Relaxed structures: Pnnm PtO2(100) on R-3m Ba3V2O8(01-12)

3 cells of PtO2(100) on 1 of Ba3V2O8(01-12), with [01-1] along [2-1-10]; the film is strained by +4.4% and +0.8% in the plane and −3.1% along its normal. The learned potential PET-MAD placed the film on the substrate, for up to three pairs of terminations. DFT then relaxed up to 6 Å on each side of the interface, with the rest of the substrate held and the rest of the film rigid, and the same atoms of each slab alone.

The interface (12 Ba, 92 O, 30 Pt and 8 V atoms), relaxed in r2SCAN+rVV10:
142
Lattice="5.7508 0 0 0 7.8337 0 0 0 53.76" pbc="T T F"
O 5.738 6.183 6.859
Ba 2.868 5.485 7.427
O 5.718 1.034 7.667
V 5.741 7.279 8.15
O 1.462 3.849 8.959
O 4.288 3.852 8.963
O 1.448 7.022 9.097
O 4.303 7.007 9.118
Ba 2.883 1.533 9.189
V 0 3.64 9.836
O 0.001 2.114 10.595
Ba 2.877 5.387 10.944
O 0 4.824 11.083
O 2.874 0.279 11.515
Ba 0.001 7.557 11.672
O 2.877 3.012 12.012
V 2.875 1.482 12.738
O 1.476 5.928 13.431
O 4.274 5.928 13.431
Ba 0 3.612 13.574
O 1.476 1.297 13.716
O 4.274 1.297 13.716
V 2.875 5.742 14.41
O 2.875 4.199 15.132
Ba 0 7.494 15.423
O 2.875 6.955 15.626
O 0 2.38 16.032
Ba 2.875 1.841 16.235
O 0 5.136 16.526
V 0 3.593 17.248
O 1.399 0.205 17.942
O 4.352 0.205 17.942
Ba 2.875 5.723 18.085
O 1.399 3.407 18.227
O 4.352 3.407 18.227
V 0 0.019 18.921
O 0.008 6.283 19.542
Ba 2.881 1.708 19.917
O 0.01 1.202 20.2
O 2.87 4.333 20.58
O 2.893 7.066 20.638
Ba 0.034 3.985 20.719
V 2.886 5.694 21.625
O 4.346 5.601 22.514
O 1.438 5.665 22.524
Ba 5.732 0.049 22.639
O 3.542 1.451 22.604
O 1.201 2.604 22.941
V 2.532 1.968 23.834
Ba 0.034 4.559 24.425
O 1.94 0.545 24.695
O 3.599 3.045 24.761
O 5.058 0.172 25.506
O 1.149 2.848 25.714
O 2.98 5.555 25.729
Pt 0.939 0.997 26.406
Pt 2.816 3.681 26.488
Pt 4.653 6.407 26.578
O 2.746 1.692 27.08
O 4.649 4.381 27.082
O 0.79 6.911 27.062
O 5.587 1.666 27.994
O 1.77 4.309 28.081
O 3.612 6.889 28.157
Pt 5.675 3.61 28.634
Pt 3.742 1.011 28.656
Pt 1.799 6.235 28.67
O 1.891 0.349 29.244
O 3.846 2.935 29.235
O 5.727 5.537 29.251
O 4.785 0.326 30.235
O 0.951 2.926 30.216
O 2.848 5.548 30.244
Pt 0.862 1.004 30.822
Pt 2.782 3.61 30.816
Pt 4.692 6.223 30.824
O 2.698 1.676 31.405
O 4.614 4.287 31.405
O 0.781 6.898 31.405
O 5.577 1.676 32.395
O 1.743 4.287 32.395
O 3.659 6.899 32.395
Pt 3.734 1.001 32.991
Pt 5.651 3.612 32.991
Pt 1.817 6.223 32.991
O 1.89 0.328 33.583
O 3.807 2.939 33.583
O 5.724 5.55 33.583
O 4.766 0.328 34.579
O 0.932 2.939 34.579
O 2.849 5.551 34.579
Pt 0.858 1.002 35.17
Pt 2.775 3.613 35.17
Pt 4.692 6.224 35.17
O 2.698 1.676 35.766
O 4.614 4.287 35.766
O 0.781 6.898 35.766
O 5.577 1.676 36.755
O 1.743 4.287 36.755
O 3.659 6.899 36.755
Pt 3.734 1.001 37.351
Pt 5.651 3.612 37.351
Pt 1.817 6.223 37.351
O 1.89 0.328 37.943
O 3.807 2.939 37.943
O 5.724 5.55 37.943
O 4.766 0.328 38.939
O 0.932 2.939 38.939
O 2.849 5.551 38.939
Pt 0.858 1.002 39.53
Pt 2.775 3.613 39.53
Pt 4.692 6.224 39.53
O 2.698 1.676 40.126
O 4.614 4.287 40.126
O 0.781 6.898 40.126
O 5.577 1.676 41.115
O 1.743 4.287 41.115
O 3.659 6.899 41.115
Pt 3.734 1.001 41.711
Pt 5.651 3.612 41.711
Pt 1.817 6.223 41.711
O 1.909 0.316 42.331
O 3.826 2.927 42.331
O 5.743 5.538 42.331
O 4.776 0.323 43.277
O 0.942 2.934 43.277
O 2.859 5.546 43.277
Pt 0.861 1.005 43.896
Pt 2.777 3.616 43.896
Pt 4.694 6.228 43.896
O 2.686 1.692 44.538
O 4.603 4.303 44.538
O 0.769 6.914 44.538
O 5.604 1.675 45.463
O 1.77 4.286 45.463
O 3.687 6.897 45.463
Pt 3.762 1.011 46.047
Pt 5.679 3.623 46.047
Pt 1.845 6.234 46.047
O 2.141 0.189 46.864
O 4.058 2.8 46.864
O 0.224 5.411 46.864

The strained slab of Pnnm PtO2(100) alone (60 O and 30 Pt atoms), relaxed in r2SCAN+rVV10:
90
Lattice="5.7508 0 0 0 7.8337 0 0 0 34.56" pbc="T T F"
O 5.106 0.239 6.655
O 1.272 2.85 6.655
O 3.188 5.461 6.655
Pt 0.952 1.099 7.52
Pt 2.869 3.71 7.52
Pt 4.785 6.321 7.519
O 2.773 1.746 8.099
O 4.689 4.357 8.099
O 0.856 6.968 8.099
O 5.589 1.725 9.051
O 1.755 4.336 9.051
O 3.672 6.947 9.051
Pt 3.768 1.047 9.667
Pt 5.685 3.658 9.667
Pt 1.851 6.269 9.667
O 1.942 0.36 10.272
O 3.858 2.971 10.272
O 0.025 5.582 10.272
O 4.813 0.357 11.242
O 0.98 2.968 11.242
O 2.896 5.58 11.242
Pt 0.893 1.038 11.839
Pt 2.81 3.649 11.839
Pt 4.727 6.261 11.839
O 2.728 1.714 12.423
O 4.645 4.325 12.423
O 0.811 6.936 12.423
O 5.607 1.714 13.412
O 1.773 4.326 13.412
O 3.69 6.937 13.412
Pt 3.765 1.039 14.008
Pt 5.682 3.651 14.008
Pt 1.848 6.262 14.008
O 1.921 0.366 14.6
O 3.838 2.977 14.6
O 0.004 5.588 14.6
O 4.797 0.367 15.596
O 0.963 2.978 15.596
O 2.88 5.589 15.596
Pt 0.889 1.04 16.187
Pt 2.806 3.652 16.187
Pt 4.723 6.263 16.187
O 2.728 1.714 16.783
O 4.645 4.325 16.783
O 0.811 6.936 16.783
O 5.607 1.714 17.773
O 1.773 4.326 17.773
O 3.69 6.937 17.773
Pt 3.765 1.039 18.369
Pt 5.682 3.651 18.369
Pt 1.848 6.262 18.369
O 1.921 0.366 18.961
O 3.838 2.977 18.961
O 0.004 5.588 18.961
O 4.797 0.367 19.957
O 0.963 2.978 19.957
O 2.88 5.589 19.957
Pt 0.889 1.04 20.548
Pt 2.806 3.652 20.548
Pt 4.723 6.263 20.548
O 2.728 1.714 21.144
O 4.645 4.325 21.144
O 0.811 6.936 21.144
O 5.607 1.714 22.133
O 1.773 4.326 22.133
O 3.69 6.937 22.133
Pt 3.765 1.039 22.729
Pt 5.682 3.651 22.729
Pt 1.848 6.262 22.729
O 1.94 0.354 23.349
O 3.857 2.965 23.349
O 0.023 5.577 23.349
O 4.806 0.361 24.294
O 0.973 2.973 24.294
O 2.89 5.584 24.294
Pt 0.891 1.044 24.914
Pt 2.808 3.655 24.914
Pt 4.725 6.266 24.914
O 2.716 1.73 25.555
O 4.633 4.342 25.555
O 0.799 6.953 25.555
O 5.635 1.713 26.48
O 1.801 4.325 26.48
O 3.718 6.936 26.48
Pt 3.793 1.05 27.065
Pt 5.71 3.661 27.065
Pt 1.876 6.272 27.065
O 2.171 0.227 27.881
O 4.088 2.838 27.881
O 0.255 5.45 27.881
